Relaxed structures from a DFT study of CCH2CH2CH(O)CHC adsorbed on W(110)

They can include metastable forms and reference structures, such as a clean host or a free molecule. Learned potentials proposed many of the starting structures, and made any amorphous part.

A slab (C6H6OW64), relaxed in rev-vdW-DF2 with the first 32 atoms held:
77
Lattice="10.9878 0 0 -3.6626 10.3594 0 0 0 25" pbc="T T F"
W 0 0 6
W 2.747 0 6
W 5.494 0 6
W 8.241 0 6
W -0.916 2.59 6
W 1.831 2.59 6
W 4.578 2.59 6
W 7.325 2.59 6
W -1.831 5.18 6
W 0.916 5.18 6
W 3.663 5.18 6
W 6.41 5.18 6
W -2.747 7.769 6
W 0 7.769 6
W 2.747 7.769 6
W 5.494 7.769 6
W 0.916 1.295 8.243
W 3.663 1.295 8.243
W 6.41 1.295 8.243
W 9.156 1.295 8.243
W 0 3.885 8.243
W 2.747 3.885 8.243
W 5.494 3.885 8.243
W 8.241 3.885 8.243
W -0.916 6.475 8.243
W 1.831 6.475 8.243
W 4.578 6.475 8.243
W 7.325 6.475 8.243
W -1.831 9.064 8.243
W 0.916 9.064 8.243
W 3.663 9.064 8.243
W 6.41 9.064 8.243
W 2.743 0 10.515
W 5.485 0.036 10.466
W 8.238 0.001 10.495
W 1.821 2.591 10.49
W 4.559 2.603 10.499
W 7.32 2.594 10.491
W 10.074 2.558 10.482
W -1.821 5.164 10.484
W 0.91 5.171 10.518
W 3.667 5.195 10.473
W 6.413 5.182 10.477
W -2.725 7.756 10.501
W 0.01 7.77 10.504
W 2.75 7.803 10.483
W 5.495 7.765 10.486
W 7.319 10.328 10.457
W 6.364 1.283 12.647
W 9.15 1.292 12.631
W 8.212 3.869 12.619
W 4.603 6.489 12.648
W 3.668 9.075 12.637
W 6.43 9.067 12.645
W 0.901 1.278 12.729
W 3.644 1.299 12.696
W 0.011 3.841 12.719
W 2.807 3.94 12.725
W 5.515 3.895 12.652
W 1.933 6.478 12.681
W 7.326 6.462 12.655
W -1.862 9.071 12.682
W 0.914 9.079 12.712
W -0.952 6.423 12.76
C 1.629 2.71 13.984
C 0.491 7.518 13.992
O -0.516 5.049 14.342
H 2.951 4.249 14.817
C 1.173 6.635 14.887
C 2.157 3.473 15.163
C 0.388 5.451 15.404
H 1.932 7.036 15.573
H 2.755 2.82 15.822
C 1.136 4.258 16.011
H -0.287 5.817 16.207
H 0.379 3.541 16.369
H 1.658 4.641 16.904

A slab (C6H6OW64), relaxed in rev-vdW-DF2 with the first 32 atoms held:
77
Lattice="10.9878 0 0 -3.6626 10.3594 0 0 0 25" pbc="T T F"
W 0 0 6
W 2.747 0 6
W 5.494 0 6
W 8.241 0 6
W -0.916 2.59 6
W 1.831 2.59 6
W 4.578 2.59 6
W 7.325 2.59 6
W -1.831 5.18 6
W 0.916 5.18 6
W 3.663 5.18 6
W 6.41 5.18 6
W -2.747 7.769 6
W 0 7.769 6
W 2.747 7.769 6
W 5.494 7.769 6
W 0.916 1.295 8.243
W 3.663 1.295 8.243
W 6.41 1.295 8.243
W 9.156 1.295 8.243
W 0 3.885 8.243
W 2.747 3.885 8.243
W 5.494 3.885 8.243
W 8.241 3.885 8.243
W -0.916 6.475 8.243
W 1.831 6.475 8.243
W 4.578 6.475 8.243
W 7.325 6.475 8.243
W -1.831 9.064 8.243
W 0.916 9.064 8.243
W 3.663 9.064 8.243
W 6.41 9.064 8.243
W 2.742 0.001 10.507
W 5.47 0.02 10.505
W 8.235 0.001 10.484
W 1.839 2.591 10.518
W 4.568 2.609 10.486
W 7.32 2.588 10.477
W 10.062 2.568 10.458
W -1.816 5.165 10.498
W 0.923 5.177 10.492
W 3.66 5.215 10.478
W 6.415 5.176 10.492
W 8.25 7.731 10.466
W 0.004 7.768 10.518
W 2.748 7.801 10.463
W 5.497 7.772 10.493
W 7.324 10.329 10.485
W 9.14 1.3 12.641
W 5.519 3.903 12.617
W 4.583 6.477 12.634
W 7.368 6.487 12.641
W 3.637 9.064 12.644
W 6.402 9.056 12.637
W 0.817 1.285 12.688
W 6.402 1.317 12.659
W -0.052 3.847 12.686
W 2.711 3.946 12.726
W 8.24 3.885 12.659
W -0.872 6.448 12.729
W 1.858 6.52 12.702
W -1.827 9.024 12.697
W 0.932 9.08 12.695
W 3.693 1.368 12.773
C 2.303 0.218 13.979
C 1.096 5.048 13.989
O 3.122 2.745 14.356
C 1.582 1.027 14.9
C 2.206 2.302 15.409
H 0.816 0.582 15.549
H 0.157 2.992 15.549
C 1.3 4.809 15.481
H 2.286 5.198 15.795
C 1.15 3.331 15.895
H 0.549 5.386 16.05
H 2.892 2.075 16.25
H 1.137 3.282 16.997

A slab (C6H6OW64), relaxed in rev-vdW-DF2 with the first 32 atoms held:
77
Lattice="10.9878 0 0 -3.6626 10.3594 0 0 0 25" pbc="T T F"
W 0 0 6
W 2.747 0 6
W 5.494 0 6
W 8.241 0 6
W -0.916 2.59 6
W 1.831 2.59 6
W 4.578 2.59 6
W 7.325 2.59 6
W -1.831 5.18 6
W 0.916 5.18 6
W 3.663 5.18 6
W 6.41 5.18 6
W -2.747 7.769 6
W 0 7.769 6
W 2.747 7.769 6
W 5.494 7.769 6
W 0.916 1.295 8.243
W 3.663 1.295 8.243
W 6.41 1.295 8.243
W 9.156 1.295 8.243
W 0 3.885 8.243
W 2.747 3.885 8.243
W 5.494 3.885 8.243
W 8.241 3.885 8.243
W -0.916 6.475 8.243
W 1.831 6.475 8.243
W 4.578 6.475 8.243
W 7.325 6.475 8.243
W -1.831 9.064 8.243
W 0.916 9.064 8.243
W 3.663 9.064 8.243
W 6.41 9.064 8.243
W 0.011 0.036 10.45
W 2.75 0 10.496
W -0.905 2.606 10.502
W 1.838 2.62 10.472
W 4.585 2.583 10.484
W 7.329 2.586 10.496
W -1.832 5.187 10.51
W 0.91 5.199 10.475
W 3.655 5.161 10.47
W 6.399 5.185 10.509
W -0.007 7.77 10.49
W 2.751 7.76 10.507
W 5.482 7.757 10.468
W 8.234 7.781 10.507
W 1.838 10.351 10.488
W 4.572 10.351 10.477
W 3.689 1.295 12.649
W 2.745 3.88 12.624
W 6.428 9.151 12.615
W 0.968 1.282 12.682
W 6.403 1.272 12.663
W 9.074 1.319 12.731
W 5.494 3.888 12.67
W 8.175 3.94 12.665
W -0.966 6.461 12.668
W 1.804 6.45 12.651
W 4.554 6.469 12.716
W 7.29 6.493 12.719
W -1.76 9.027 12.7
W 3.691 9.046 12.677
W 0.92 9.059 12.654
W -0.042 3.812 12.785
C 5.407 7.942 13.97
O -3.163 10.005 14.03
C -0.424 2.247 14.077
C 9.945 1.236 14.897
C 10.826 0.049 15.296
C 5.363 8.399 15.424
H 4.464 9.039 15.539
H 9.219 1.526 15.67
H 0.671 0.409 15.933
C 6.59 9.161 15.984
H 5.197 7.535 16.092
H 7.435 8.454 16.06
H 6.351 9.46 17.02

A slab (C6H6OW64), relaxed in rev-vdW-DF2 with the first 32 atoms held:
77
Lattice="10.9878 0 0 -3.6626 10.3594 0 0 0 25" pbc="T T F"
W 0 0 6
W 2.747 0 6
W 5.494 0 6
W 8.241 0 6
W -0.916 2.59 6
W 1.831 2.59 6
W 4.578 2.59 6
W 7.325 2.59 6
W -1.831 5.18 6
W 0.916 5.18 6
W 3.663 5.18 6
W 6.41 5.18 6
W -2.747 7.769 6
W 0 7.769 6
W 2.747 7.769 6
W 5.494 7.769 6
W 0.916 1.295 8.243
W 3.663 1.295 8.243
W 6.41 1.295 8.243
W 9.156 1.295 8.243
W 0 3.885 8.243
W 2.747 3.885 8.243
W 5.494 3.885 8.243
W 8.241 3.885 8.243
W -0.916 6.475 8.243
W 1.831 6.475 8.243
W 4.578 6.475 8.243
W 7.325 6.475 8.243
W -1.831 9.064 8.243
W 0.916 9.064 8.243
W 3.663 9.064 8.243
W 6.41 9.064 8.243
W 5.479 0.001 10.542
W 8.215 0.022 10.501
W 1.834 2.585 10.491
W 4.587 2.593 10.495
W 7.316 2.613 10.489
W 10.064 2.592 10.49
W -1.819 5.178 10.496
W 0.929 5.173 10.494
W 3.675 5.176 10.487
W 6.433 5.205 10.451
W -2.744 7.773 10.493
W -0.006 7.758 10.482
W 2.735 7.766 10.493
W 5.499 7.773 10.475
W -0.926 10.331 10.47
W 7.313 10.357 10.474
W 0.839 1.306 12.638
W 9.111 1.295 12.643
W 1.852 6.446 12.644
W -0.907 6.469 12.643
W 4.586 6.473 12.644
W 7.33 6.463 12.64
W 3.523 1.262 12.706
W 2.78 3.841 12.7
W 0.013 3.889 12.656
W 5.522 3.942 12.667
W 8.228 3.863 12.656
W 0.937 9.05 12.749
W 3.76 9.036 12.688
W -1.856 9.063 12.653
W 6.428 9.071 12.651
W 6.29 1.322 12.85
C 4.474 2.706 13.966
C 2.524 9.774 14.064
O -0.055 10.211 14.286
C 5.81 0.296 15.067
C 4.363 0.222 15.489
C 4.366 2.766 15.479
H 6.528 0.688 15.799
H 3.728 3.625 15.759
H 5.36 2.978 15.911
H 2.691 1.458 15.981
C 3.787 1.491 16.107
H 0.569 9.728 16.181
H 3.984 1.484 17.191

A slab (C6H6OW64), relaxed in rev-vdW-DF2 with the first 32 atoms held:
77
Lattice="10.9878 0 0 -3.6626 10.3594 0 0 0 25" pbc="T T F"
W 0 0 6
W 2.747 0 6
W 5.494 0 6
W 8.241 0 6
W -0.916 2.59 6
W 1.831 2.59 6
W 4.578 2.59 6
W 7.325 2.59 6
W -1.831 5.18 6
W 0.916 5.18 6
W 3.663 5.18 6
W 6.41 5.18 6
W -2.747 7.769 6
W 0 7.769 6
W 2.747 7.769 6
W 5.494 7.769 6
W 0.916 1.295 8.243
W 3.663 1.295 8.243
W 6.41 1.295 8.243
W 9.156 1.295 8.243
W 0 3.885 8.243
W 2.747 3.885 8.243
W 5.494 3.885 8.243
W 8.241 3.885 8.243
W -0.916 6.475 8.243
W 1.831 6.475 8.243
W 4.578 6.475 8.243
W 7.325 6.475 8.243
W -1.831 9.064 8.243
W 0.916 9.064 8.243
W 3.663 9.064 8.243
W 6.41 9.064 8.243
W 0.034 0.019 10.456
W 2.759 0.016 10.497
W 5.501 0.005 10.5
W -0.916 2.59 10.504
W 1.853 2.603 10.476
W 4.601 2.595 10.47
W 7.333 2.582 10.495
W 0.905 5.183 10.486
W 3.647 5.16 10.466
W 6.401 5.182 10.511
W 9.144 5.185 10.495
W 5.486 7.748 10.46
W -0.006 7.772 10.494
W 2.752 7.762 10.501
W 8.237 7.758 10.481
W 4.598 10.356 10.505
W 2.742 3.882 12.625
W 6.493 9.099 12.608
W 6.42 1.248 12.661
W 0.872 1.33 12.704
W 9.108 1.335 12.718
W -0.01 3.903 12.656
W 5.484 3.857 12.652
W 8.233 3.889 12.659
W 4.573 6.448 12.708
W -0.939 6.465 12.668
W 1.828 6.478 12.661
W 7.295 6.506 12.702
W -1.754 9.009 12.731
W 0.988 9.03 12.656
W 3.694 9.035 12.691
W 3.631 1.251 12.758
C 5.417 7.913 13.956
O 10.5 0.23 14.093
C 2.289 0.418 14.065
C -2.022 9.83 14.908
C -3.47 10.055 15.32
C 5.48 8.328 15.421
H 4.751 9.146 15.592
H 7.57 7.929 15.681
H -1.447 9.263 15.655
C 6.882 8.764 15.898
H 0.094 0.529 16.04
H 5.157 7.494 16.069
H 6.851 8.884 16.994
